Relaxed structures from a DFT study of BOC(CH3)(CHC(CH3)(O)) adsorbed on Rh(211)

They can include metastable forms and reference structures, such as a clean host or a free molecule. Learned potentials proposed many of the starting structures, and made any amorphous part.

A slab (BC5H7O2Rh72), relaxed in rev-vdW-DF2 with the first 36 atoms held:
87
Lattice="10.4379 0 0 -2.0876 10.227 0 0 0 25" pbc="T T F"
Rh 9.394 0.852 6
Rh 7.307 2.557 6
Rh 5.219 4.261 6
Rh 3.131 5.966 6
Rh 1.044 7.67 6
Rh -1.044 9.375 6
Rh 3.479 0 6.778
Rh 1.392 1.704 6.778
Rh -0.696 3.409 6.778
Rh 7.654 5.114 6.778
Rh 5.567 6.818 6.778
Rh 3.479 8.523 6.778
Rh 5.915 0.852 7.556
Rh 3.827 2.557 7.556
Rh 1.74 4.261 7.556
Rh -0.348 5.966 7.556
Rh 8.002 7.67 7.556
Rh 5.915 9.375 7.556
Rh 0 0 8.334
Rh 8.35 1.704 8.334
Rh 6.263 3.409 8.334
Rh 4.175 5.114 8.334
Rh 2.088 6.818 8.334
Rh 0 8.523 8.334
Rh 2.436 0.852 9.112
Rh 0.348 2.557 9.112
Rh 8.698 4.261 9.112
Rh 6.611 5.966 9.112
Rh 4.523 7.67 9.112
Rh 2.436 9.375 9.112
Rh 6.959 0 9.89
Rh 4.871 1.704 9.89
Rh 2.783 3.409 9.89
Rh 0.696 5.114 9.89
Rh -1.392 6.818 9.89
Rh 6.959 8.523 9.89
Rh 7.303 2.553 10.646
Rh 5.21 4.247 10.639
Rh 1.033 7.663 10.642
Rh 9.388 0.84 10.652
Rh 3.122 5.956 10.653
Rh -1.052 9.36 10.656
Rh 1.381 1.675 11.398
Rh 9.723 3.388 11.398
Rh 7.629 5.099 11.397
Rh 5.529 6.806 11.424
Rh 3.454 8.497 11.428
Rh 1.389 10.191 11.428
Rh 5.912 0.849 12.161
Rh 3.846 2.543 12.207
Rh 1.738 4.246 12.167
Rh -0.349 5.962 12.177
Rh 7.991 7.676 12.178
Rh 5.888 9.385 12.199
Rh 10.426 0.006 13.037
Rh 8.353 1.709 13.028
Rh 6.257 3.418 13.02
Rh 2.09 6.793 13.047
Rh -0.011 8.505 13.03
Rh 4.181 5.125 13.06
Rh 2.398 0.828 13.673
Rh 0.336 2.552 13.698
Rh 8.67 4.244 13.692
Rh 6.62 5.966 13.702
Rh 4.528 7.691 13.827
Rh 2.376 9.338 13.844
Rh 6.963 0.02 14.432
Rh 4.855 1.706 14.434
Rh 2.746 3.393 14.428
Rh 0.669 5.073 14.432
Rh 9.021 6.763 14.413
Rh 6.972 8.495 14.422
B 2.836 5.548 14.74
C 3.781 7.481 15.801
C 2.594 8.384 15.783
O 3.321 6.128 15.894
H 1.657 7.848 15.977
O 5.663 0.399 16.08
C 2.52 9.783 16.082
H 0.404 9.742 16.548
H 3.253 1.132 16.694
H 5.677 7.047 16.745
C 3.403 0.053 16.846
C 4.806 7.702 16.895
H 5.137 8.749 16.928
H 4.35 7.445 17.869
H 1.491 10.104 17.922

A slab (BC5H7O2Rh72), relaxed in rev-vdW-DF2 with the first 36 atoms held:
87
Lattice="10.4379 0 0 -2.0876 10.227 0 0 0 25" pbc="T T F"
Rh 9.394 0.852 6
Rh 7.307 2.557 6
Rh 5.219 4.261 6
Rh 3.131 5.966 6
Rh 1.044 7.67 6
Rh -1.044 9.375 6
Rh 3.479 0 6.778
Rh 1.392 1.704 6.778
Rh -0.696 3.409 6.778
Rh 7.654 5.114 6.778
Rh 5.567 6.818 6.778
Rh 3.479 8.523 6.778
Rh 5.915 0.852 7.556
Rh 3.827 2.557 7.556
Rh 1.74 4.261 7.556
Rh -0.348 5.966 7.556
Rh 8.002 7.67 7.556
Rh 5.915 9.375 7.556
Rh 0 0 8.334
Rh 8.35 1.704 8.334
Rh 6.263 3.409 8.334
Rh 4.175 5.114 8.334
Rh 2.088 6.818 8.334
Rh 0 8.523 8.334
Rh 2.436 0.852 9.112
Rh 0.348 2.557 9.112
Rh 8.698 4.261 9.112
Rh 6.611 5.966 9.112
Rh 4.523 7.67 9.112
Rh 2.436 9.375 9.112
Rh 6.959 0 9.89
Rh 4.871 1.704 9.89
Rh 2.783 3.409 9.89
Rh 0.696 5.114 9.89
Rh -1.392 6.818 9.89
Rh 6.959 8.523 9.89
Rh 7.303 2.549 10.644
Rh 3.123 5.949 10.642
Rh -1.055 9.362 10.641
Rh 9.388 0.836 10.653
Rh 5.203 4.247 10.652
Rh 1.036 7.66 10.655
Rh 1.388 1.676 11.396
Rh 9.732 3.39 11.392
Rh 7.631 5.088 11.399
Rh 5.539 6.805 11.401
Rh 3.449 8.498 11.423
Rh 1.388 10.179 11.447
Rh 5.907 0.851 12.168
Rh 3.849 2.535 12.206
Rh 1.742 4.261 12.178
Rh -0.353 5.956 12.168
Rh 8.003 7.67 12.177
Rh 5.89 9.387 12.2
Rh 8.361 1.72 13.014
Rh 6.27 3.405 13.028
Rh 4.163 5.108 13.027
Rh 8.352 10.212 13.031
Rh 2.087 6.824 13.079
Rh 0.003 8.514 13.069
Rh 2.406 0.87 13.698
Rh 0.329 2.522 13.685
Rh 8.693 4.246 13.692
Rh 6.582 5.935 13.685
Rh 4.549 7.633 13.693
Rh 2.413 9.377 13.909
Rh 7.041 0.009 14.443
Rh 2.727 3.385 14.409
Rh 0.664 5.074 14.431
Rh 9.013 6.77 14.43
Rh 6.958 8.441 14.408
Rh 4.824 1.752 14.461
B 0.706 7.243 14.744
C 1.729 9.032 15.925
O 1.059 7.794 15.968
C 3.157 8.927 15.979
H 2.058 0.038 16.119
O 5.955 1.045 16.132
H 3.539 7.907 16.117
C 4.11 9.976 16.362
C 0.927 10.08 16.644
H 3.557 0.799 16.753
H 8.035 0.167 17.4
H 5.502 8.655 17.35
C 5.115 9.68 17.445
H 0.676 9.686 17.646
H 4.631 9.774 18.433

A slab (BC5H7O2Rh72), relaxed in rev-vdW-DF2 with the first 36 atoms held:
87
Lattice="10.4379 0 0 -2.0876 10.227 0 0 0 25" pbc="T T F"
Rh 9.394 0.852 6
Rh 7.307 2.557 6
Rh 5.219 4.261 6
Rh 3.131 5.966 6
Rh 1.044 7.67 6
Rh -1.044 9.375 6
Rh 3.479 0 6.778
Rh 1.392 1.704 6.778
Rh -0.696 3.409 6.778
Rh 7.654 5.114 6.778
Rh 5.567 6.818 6.778
Rh 3.479 8.523 6.778
Rh 5.915 0.852 7.556
Rh 3.827 2.557 7.556
Rh 1.74 4.261 7.556
Rh -0.348 5.966 7.556
Rh 8.002 7.67 7.556
Rh 5.915 9.375 7.556
Rh 0 0 8.334
Rh 8.35 1.704 8.334
Rh 6.263 3.409 8.334
Rh 4.175 5.114 8.334
Rh 2.088 6.818 8.334
Rh 0 8.523 8.334
Rh 2.436 0.852 9.112
Rh 0.348 2.557 9.112
Rh 8.698 4.261 9.112
Rh 6.611 5.966 9.112
Rh 4.523 7.67 9.112
Rh 2.436 9.375 9.112
Rh 6.959 0 9.89
Rh 4.871 1.704 9.89
Rh 2.783 3.409 9.89
Rh 0.696 5.114 9.89
Rh -1.392 6.818 9.89
Rh 6.959 8.523 9.89
Rh 3.111 5.959 10.639
Rh -1.044 9.378 10.636
Rh 9.378 0.84 10.654
Rh 7.293 2.542 10.651
Rh 5.209 4.253 10.672
Rh 1.029 7.662 10.654
Rh 1.376 1.679 11.41
Rh 9.724 3.385 11.394
Rh 7.633 5.096 11.401
Rh 5.551 6.798 11.395
Rh 3.457 8.5 11.391
Rh 1.361 10.216 11.43
Rh 5.896 0.877 12.207
Rh 3.829 2.549 12.177
Rh 1.761 4.253 12.196
Rh -0.35 5.963 12.178
Rh 8.017 7.697 12.15
Rh 5.902 9.374 12.176
Rh 8.328 1.714 13.029
Rh 2.088 6.804 13.029
Rh -0.01 8.522 13.034
Rh 8.326 10.221 13.027
Rh 6.253 3.406 13.142
Rh 4.127 5.084 13.089
Rh 2.387 0.809 13.738
Rh 0.295 2.563 13.677
Rh 8.704 4.253 13.706
Rh 6.622 5.984 13.74
Rh 4.51 7.665 13.701
Rh 2.441 9.318 13.678
Rh 0.65 5.087 14.415
Rh 9.016 6.784 14.408
Rh 6.928 8.486 14.411
Rh 4.846 10.166 14.412
Rh 4.842 1.575 14.496
Rh 2.768 3.337 14.53
B 5.396 4.67 14.724
O 2.321 1.505 15.763
O 5.034 4.553 16.029
C 3.542 1.213 16.291
C 3.926 3.679 16.256
H 1.164 9.308 16.359
C 4.44 2.297 16.48
H 2.645 5.256 16.996
C 1.56 10.117 16.991
H 5.335 2.18 17.104
C 3.02 4.271 17.312
H 2.601 9.89 17.258
H 2.171 3.605 17.516
H 0.955 10.154 17.914
H 3.598 4.407 18.245

A slab (BC5H7O2Rh72), relaxed in rev-vdW-DF2 with the first 36 atoms held:
87
Lattice="10.4379 0 0 -2.0876 10.227 0 0 0 25" pbc="T T F"
Rh 9.394 0.852 6
Rh 7.307 2.557 6
Rh 5.219 4.261 6
Rh 3.131 5.966 6
Rh 1.044 7.67 6
Rh -1.044 9.375 6
Rh 3.479 0 6.778
Rh 1.392 1.704 6.778
Rh -0.696 3.409 6.778
Rh 7.654 5.114 6.778
Rh 5.567 6.818 6.778
Rh 3.479 8.523 6.778
Rh 5.915 0.852 7.556
Rh 3.827 2.557 7.556
Rh 1.74 4.261 7.556
Rh -0.348 5.966 7.556
Rh 8.002 7.67 7.556
Rh 5.915 9.375 7.556
Rh 0 0 8.334
Rh 8.35 1.704 8.334
Rh 6.263 3.409 8.334
Rh 4.175 5.114 8.334
Rh 2.088 6.818 8.334
Rh 0 8.523 8.334
Rh 2.436 0.852 9.112
Rh 0.348 2.557 9.112
Rh 8.698 4.261 9.112
Rh 6.611 5.966 9.112
Rh 4.523 7.67 9.112
Rh 2.436 9.375 9.112
Rh 6.959 0 9.89
Rh 4.871 1.704 9.89
Rh 2.783 3.409 9.89
Rh 0.696 5.114 9.89
Rh -1.392 6.818 9.89
Rh 6.959 8.523 9.89
Rh 9.383 0.847 10.649
Rh 5.215 4.243 10.637
Rh 3.131 5.949 10.641
Rh 1.035 7.661 10.625
Rh -1.06 9.366 10.647
Rh 7.298 2.548 10.654
Rh 1.371 1.683 11.407
Rh 9.721 3.388 11.399
Rh 7.629 5.096 11.401
Rh 5.536 6.799 11.434
Rh 3.459 8.494 11.424
Rh 1.381 10.193 11.418
Rh 5.899 0.83 12.185
Rh 3.828 2.556 12.172
Rh 1.719 4.26 12.178
Rh -0.348 5.962 12.174
Rh 8.005 7.66 12.191
Rh 5.905 9.367 12.169
Rh 10.427 0.009 13.036
Rh 8.353 1.705 13.048
Rh 6.256 3.412 13.037
Rh 2.111 6.798 12.98
Rh -0.015 8.517 12.971
Rh 4.189 5.117 13.057
Rh 2.417 0.817 13.681
Rh 0.333 2.583 13.705
Rh 8.669 4.239 13.692
Rh 6.636 5.975 13.711
Rh 2.395 9.331 13.824
Rh 4.489 7.7 13.867
Rh 6.957 0.026 14.415
Rh 4.817 1.68 14.413
Rh 2.761 3.358 14.421
Rh 6.947 8.503 14.417
Rh 0.745 5.143 14.485
Rh 9.041 6.824 14.45
B 2.889 5.483 14.723
O 0.435 6.935 15.771
C 3.607 7.464 15.808
C 2.429 8.393 15.82
O 3.247 6.095 15.903
C 1.028 8.066 15.993
H -0.837 9.135 16.162
H 2.664 9.311 16.376
C 0.155 9.114 16.64
H 0.602 10.116 16.594
H 5.521 7.145 16.773
C 4.619 7.761 16.901
H 4.909 8.823 16.896
H 0.015 8.831 17.699
H 4.172 7.521 17.884

A slab (BC5H7O2Rh72), relaxed in rev-vdW-DF2 with the first 36 atoms held:
87
Lattice="10.4379 0 0 -2.0876 10.227 0 0 0 25" pbc="T T F"
Rh 9.394 0.852 6
Rh 7.307 2.557 6
Rh 5.219 4.261 6
Rh 3.131 5.966 6
Rh 1.044 7.67 6
Rh -1.044 9.375 6
Rh 3.479 0 6.778
Rh 1.392 1.704 6.778
Rh -0.696 3.409 6.778
Rh 7.654 5.114 6.778
Rh 5.567 6.818 6.778
Rh 3.479 8.523 6.778
Rh 5.915 0.852 7.556
Rh 3.827 2.557 7.556
Rh 1.74 4.261 7.556
Rh -0.348 5.966 7.556
Rh 8.002 7.67 7.556
Rh 5.915 9.375 7.556
Rh 0 0 8.334
Rh 8.35 1.704 8.334
Rh 6.263 3.409 8.334
Rh 4.175 5.114 8.334
Rh 2.088 6.818 8.334
Rh 0 8.523 8.334
Rh 2.436 0.852 9.112
Rh 0.348 2.557 9.112
Rh 8.698 4.261 9.112
Rh 6.611 5.966 9.112
Rh 4.523 7.67 9.112
Rh 2.436 9.375 9.112
Rh 6.959 0 9.89
Rh 4.871 1.704 9.89
Rh 2.783 3.409 9.89
Rh 0.696 5.114 9.89
Rh -1.392 6.818 9.89
Rh 6.959 8.523 9.89
Rh 9.38 0.839 10.65
Rh 3.122 5.944 10.646
Rh -1.064 9.363 10.639
Rh 7.292 2.541 10.656
Rh 5.207 4.247 10.655
Rh 1.033 7.653 10.655
Rh 1.372 1.684 11.389
Rh 9.722 3.391 11.402
Rh 7.639 5.092 11.402
Rh 5.552 6.795 11.395
Rh 3.457 8.493 11.403
Rh 1.373 10.201 11.394
Rh 5.912 0.851 12.174
Rh 3.819 2.563 12.177
Rh 1.722 4.276 12.205
Rh -0.36 5.96 12.203
Rh 8.017 7.655 12.204
Rh 5.921 9.369 12.179
Rh 8.351 1.698 13.036
Rh 6.264 3.412 13.047
Rh 4.162 5.12 13.027
Rh 0.014 8.534 13.045
Rh -2.076 10.216 13.021
Rh 2.104 6.829 13.104
Rh 2.433 0.853 13.695
Rh 0.339 2.515 13.678
Rh 8.679 4.234 13.69
Rh 6.578 5.952 13.691
Rh 4.529 7.666 13.702
Rh 2.448 9.401 13.713
Rh 4.842 1.678 14.415
Rh 2.759 3.351 14.41
Rh 6.9 8.491 14.411
Rh 4.848 10.196 14.415
Rh 0.692 5.056 14.471
Rh 9.009 6.855 14.533
B 0.801 7.315 14.684
O 0.805 7.657 16.046
H -0.7 9.849 15.992
C -0.589 7.724 16.285
O 0.254 4.747 16.484
C -1.318 6.557 16.716
C -1.011 9.092 16.73
H 8.337 9.158 16.868
C -0.787 5.244 17.003
H 8.171 6.776 17.212
H 7.939 4.083 17.498
H -0.51 9.323 17.688
C 8.89 4.383 17.972
H 9.466 3.48 18.204
H 8.639 4.929 18.893
